Relaxed surfaces of Ge3I4Br2 (P-3m1)

Miller indices refer to the conventional cell with roughly a = 4.2 Å, c = 20.4 Å. A slab's termination, or an adsorbate's site, needn't be the most stable one. Unless it was free, the lattice is the bulk crystal's, which may come from another functional.

A (02-21) slab (20 Br, 30 Ge and 40 I atoms), relaxed in r2SCAN+D4:
90
Lattice="4.1708 0 0 -2.0854 40.8938 0 0 0 33.1669" pbc="T T F"
Br 0 15.175 7.224
I 2.085 28.824 7.241
I 0 39.155 7.316
Ge 2.085 13.902 8.342
Ge 2.085 40.795 8.428
Ge 0 27.403 8.615
I 2.085 8.179 9.017
Br 2.085 35.94 9.017
I 0 18.743 9.063
I 2.085 2.026 9.575
I 0 11.948 9.855
Br 2.085 25.779 10.08
Ge 0 34.667 10.127
Ge 2.085 20.372 10.175
Br 2.085 15.391 10.375
Ge 0 6.828 10.46
I 0 29.162 10.746
I 2.085 39.474 10.856
I 0 22.504 11.264
I 2.085 32.715 11.653
Ge 0 13.811 11.899
Ge 2.085 0.52 12.018
Br 2.085 5.309 12.004
Ge 2.085 27.378 12.153
Br 0 36.15 12.166
I 0 8.687 12.524
I 2.085 19.068 12.62
I 0 2.22 13.197
I 2.085 12.353 13.344
Br 0 26.022 13.44
Ge 0 21.083 13.713
Ge 2.085 34.559 13.717
Ge 2.085 6.995 14.016
Br 0 15.828 14.341
I 2.085 29.48 14.46
I 0 39.653 14.584
I 2.085 22.836 14.842
I 0 33.074 15.117
Br 0 5.673 15.357
Ge 2.085 14.455 15.607
Ge 0 0.6 15.721
Ge 0 27.706 15.727
I 2.085 9.156 16.235
Br 2.085 36.471 16.224
I 0 19.437 16.375
I 2.085 2.445 16.792
I 0 12.726 16.932
Br 2.085 26.305 16.943
Ge 2.085 21.282 17.446
Ge 0 35.07 17.44
Ge 0 7.427 17.56
Br 2.085 16.21 17.81
I 0 29.702 18.05
I 2.085 39.94 18.325
I 0 23.123 18.583
I 2.085 33.297 18.707
Br 2.085 6.054 18.826
Ge 0 14.888 19.15
Ge 2.085 28.217 19.449
Ge 2.085 0.8 19.454
Br 0 36.754 19.727
I 0 9.529 19.823
I 2.085 19.662 19.97
I 0 2.814 20.547
I 2.085 13.196 20.643
Br 0 26.626 21.001
Ge 2.085 35.399 21.014
Ge 0 21.363 21.149
Br 0 16.574 21.162
Ge 2.085 8.071 21.268
I 2.085 30.061 21.514
I 0 40.272 21.902
I 2.085 23.302 22.311
I 0 33.615 22.421
Ge 2.085 15.055 22.707
Br 0 6.492 22.792
Ge 0 1.511 22.992
Ge 0 28.109 23.04
Br 2.085 36.998 23.087
I 2.085 9.934 23.312
I 0 19.857 23.591
I 2.085 3.139 24.103
Br 2.085 26.836 24.15
I 0 13.704 24.15
Ge 0 35.373 24.552
Ge 2.085 21.981 24.738
Ge 0 7.981 24.825
Br 2.085 6.708 25.943
I 0 23.621 25.851
I 2.085 33.952 25.926

A (01-16) slab (10 Br, 15 Ge and 20 I atoms), relaxed in r2SCAN+D4 with the first 25 atoms held:
45
Lattice="4.1708 0 0 0 29.7404 0 0 0 29.8221" pbc="T T F"
Ge 2.085 8.916 11.741
I 2.085 2.093 11.968
I 2.085 11.895 12.087
Ge 0 0 12.437
I 2.085 17.846 12.788
I 2.085 27.647 12.907
Ge 2.085 20.825 13.134
Br 0 8.759 13.666
Br 2.085 23.613 13.683
Ge 0 11.548 14.215
I 0 4.726 14.442
I 0 14.527 14.561
Ge 2.085 2.632 14.911
I 0 20.478 15.261
I 0 0.539 15.381
Ge 0 23.457 15.607
Br 2.085 11.391 16.139
Br 0 26.245 16.156
Ge 2.085 14.18 16.688
I 2.085 7.358 16.915
I 2.085 17.159 17.034
Ge 0 5.264 17.385
I 2.085 23.11 17.735
I 2.085 3.171 17.854
Ge 2.085 26.089 18.081
I 2.085 6.412 7.275
Br 2.085 18.91 8.81
Ge 0 6.382 9.253
I 0 9.169 9.521
I 0 29.149 9.575
Ge 2.085 26.923 10.189
Ge 0 18.492 10.484
I 0 24.955 10.492
Br 0 20.995 11.112
Br 2.085 6.271 11.399
Br 2.085 28.734 18.423
Br 0 14.01 18.71
I 0 10.049 19.33
Ge 0 16.513 19.338
Ge 2.085 8.081 19.633
I 0 5.855 20.247
I 0 25.836 20.301
Ge 0 28.623 20.57
Br 2.085 16.095 21.012
I 2.085 28.592 22.547

A (10-16) slab (10 Br, 15 Ge and 20 I atoms), relaxed in r2SCAN+D4 with the first 19 atoms held:
45
Lattice="4.1708 0 0 0 29.7404 0 0 0 28.4115" pbc="T T F"
Ge 0 8.684 11.732
I 0 5.713 12.087
I 0 25.652 12.206
Ge 2.085 27.754 12.685
Br 2.085 14.811 12.978
Br 0 29.665 12.96
Ge 0 16.722 13.253
I 2.085 18.824 13.731
I 2.085 9.022 13.851
Ge 2.085 6.051 14.206
I 2.085 3.081 14.561
I 2.085 23.02 14.68
Ge 0 25.122 15.158
Br 2.085 27.033 15.434
Br 0 12.179 15.451
Ge 2.085 14.09 15.727
I 0 16.192 16.205
I 0 6.39 16.324
Ge 0 3.419 16.679
I 0 10.889 7.013
Br 2.085 19.812 8.065
Ge 0 22.009 8.44
I 2.085 23.963 8.679
Ge 2.085 11.094 8.993
I 2.085 8.349 9.521
I 2.085 28.182 9.816
Br 0 17.361 10.382
Ge 0 0.688 10.464
Ge 2.085 19.206 10.585
Br 2.085 2.382 10.802
I 0 21.437 11.133
I 0 11.565 11.293
I 0 0.538 17.119
I 0 20.406 17.278
Br 2.085 9.721 17.609
Ge 2.085 22.637 17.827
Ge 0 11.415 17.947
Br 0 24.482 18.029
I 2.085 13.661 18.596
I 2.085 3.754 18.891
Ge 2.085 1.009 19.418
I 2.085 17.881 19.733
Ge 0 19.834 19.972
Br 2.085 22.032 20.346
I 0 1.214 21.399
